Relaxed crystal structures

BaInGeF (P4/nmm), relaxed in r2SCAN+rVV10:
{"group": "P4/nmm", "origin": 2, "cell": {"a": 4.452, "c": 9.552}, "sites": [["Ba", "2c", 0.25, 0.25, 0.3503], ["In", "2a", 0.75, 0.25, 0], ["Ge", "2c", 0.25, 0.25, 0.8178], ["F", "2b", 0.75, 0.25, 0.5]]}

Ba2InAs2F (P42/mcm), relaxed in r2SCAN+rVV10:
{"group": "P4_2/mcm", "cell": {"a": 7.13, "c": 6.775}, "sites": [["In", "2b", 0, 0, 0.25], ["F", "2d", 0.5, 0.5, 0.25], ["As", "4i", 0.2054, 0.2054, 0], ["Ba", "4j", 0.3028, 0.3028, 0.5]]}

Ba2InBi2F (P42/mcm), relaxed in r2SCAN+rVV10:
{"group": "P4_2/mcm", "cell": {"a": 7.526, "c": 7.142}, "sites": [["In", "2b", 0, 0, 0.25], ["F", "2d", 0.5, 0.5, 0.25], ["Bi", "4i", 0.2157, 0.2157, 0], ["Ba", "4j", 0.3071, 0.3071, 0.5]]}

Ba2InSb2F (P42/mcm), relaxed in r2SCAN+rVV10:
{"group": "P4_2/mcm", "cell": {"a": 7.422, "c": 7.08}, "sites": [["In", "2b", 0, 0, 0.25], ["F", "2d", 0.5, 0.5, 0.25], ["Sb", "4i", 0.2115, 0.2115, 0], ["Ba", "4j", 0.3073, 0.3073, 0.5]]}

Sr2InSb2F (P42/mcm), relaxed in r2SCAN+rVV10:
{"group": "P4_2/mcm", "cell": {"a": 7.22, "c": 6.808}, "sites": [["In", "2b", 0, 0, 0.25], ["F", "2d", 0.5, 0.5, 0.25], ["Sb", "4i", 0.2199, 0.2199, 0], ["Sr", "4j", 0.3131, 0.3131, 0.5]]}

Ra2InSb2F (P42/mcm), relaxed in r2SCAN+rVV10:
{"group": "P4_2/mcm", "cell": {"a": 7.561, "c": 7.223}, "sites": [["In", "2b", 0, 0, 0.25], ["F", "2d", 0.5, 0.5, 0.25], ["Sb", "4i", 0.2069, 0.2069, 0], ["Ra", "4j", 0.3059, 0.3059, 0.5]]}

Ra2InSb2F (P42/mcm), relaxed in r2SCAN:
{"group": "P4_2/mcm", "cell": {"a": 7.616, "c": 7.277}, "sites": [["In", "2b", 0, 0, 0.25], ["F", "2d", 0.5, 0.5, 0.25], ["Sb", "4i", 0.2056, 0.2056, 0], ["Ra", "4j", 0.3065, 0.3065, 0.5]]}

Ba2InAs2F (I-42d), relaxed in r2SCAN+rVV10:
{"group": "I-42d", "cell": {"a": 7.39, "c": 12.494}, "sites": [["In", "4a", 0, 0, 0], ["F", "4b", 0, 0, 0.5], ["As", "8d", 0.1583, 0.25, 0.125], ["Ba", "8d", 0.6341, 0.25, 0.125]]}

Ba2InAs2F (P212121), relaxed in r2SCAN+rVV10:
{"group": "P2_12_12_1", "cell": {"a": 7.512, "b": 7.626, "c": 11.568}, "sites": [["Ba", "4a", 0.0715, 0.1104, 0.2926], ["Ba", "4a", 0.1236, 0.3291, 0.9486], ["In", "4a", 0.0346, 0.288, 0.6218], ["As", "4a", 0.146, 0.5891, 0.7157], ["As", "4a", 0.1877, 0.8948, 0.0475], ["F", "4a", 0.0826, 0.7876, 0.3712]]}

Ba2InSb2F (P212121), relaxed in r2SCAN+rVV10:
{"group": "P2_12_12_1", "cell": {"a": 7.938, "b": 8.044, "c": 11.945}, "sites": [["Ba", "4a", 0.059, 0.1082, 0.2933], ["Ba", "4a", 0.1345, 0.3165, 0.9497], ["In", "4a", 0.0186, 0.2849, 0.6224], ["Sb", "4a", 0.1536, 0.5856, 0.713], ["Sb", "4a", 0.1992, 0.9011, 0.051], ["F", "4a", 0.0758, 0.7887, 0.3731]]}

Ba2InBi2F (P212121), relaxed in r2SCAN+rVV10:
{"group": "P2_12_12_1", "cell": {"a": 8.129, "b": 8.208, "c": 11.964}, "sites": [["Ba", "4a", 0.0533, 0.1113, 0.2958], ["Ba", "4a", 0.137, 0.308, 0.9462], ["In", "4a", 0.0071, 0.2895, 0.6206], ["Bi", "4a", 0.1604, 0.5854, 0.7115], ["Bi", "4a", 0.21, 0.9055, 0.0569], ["F", "4a", 0.0712, 0.7878, 0.3751]]}

Ra2InSb2F (P212121), relaxed in r2SCAN+rVV10:
{"group": "P2_12_12_1", "cell": {"a": 7.925, "b": 8.158, "c": 12.421}, "sites": [["Ra", "4a", 0.0693, 0.1042, 0.2906], ["Ra", "4a", 0.1388, 0.3329, 0.9528], ["In", "4a", 0.0312, 0.2786, 0.6245], ["Sb", "4a", 0.1403, 0.5856, 0.7121], ["Sb", "4a", 0.1865, 0.8962, 0.0451], ["F", "4a", 0.075, 0.7878, 0.3717]]}

Ra2InSb2F (P-4m2), relaxed in r2SCAN+rVV10:
{"group": "P-4m2", "cell": {"a": 4.843, "c": 8.387}, "sites": [["In", "1a", 0, 0, 0], ["F", "1d", 0, 0, 0.5], ["Sb", "2g", 0, 0.5, 0.1976], ["Ra", "2g", 0, 0.5, 0.6572]]}
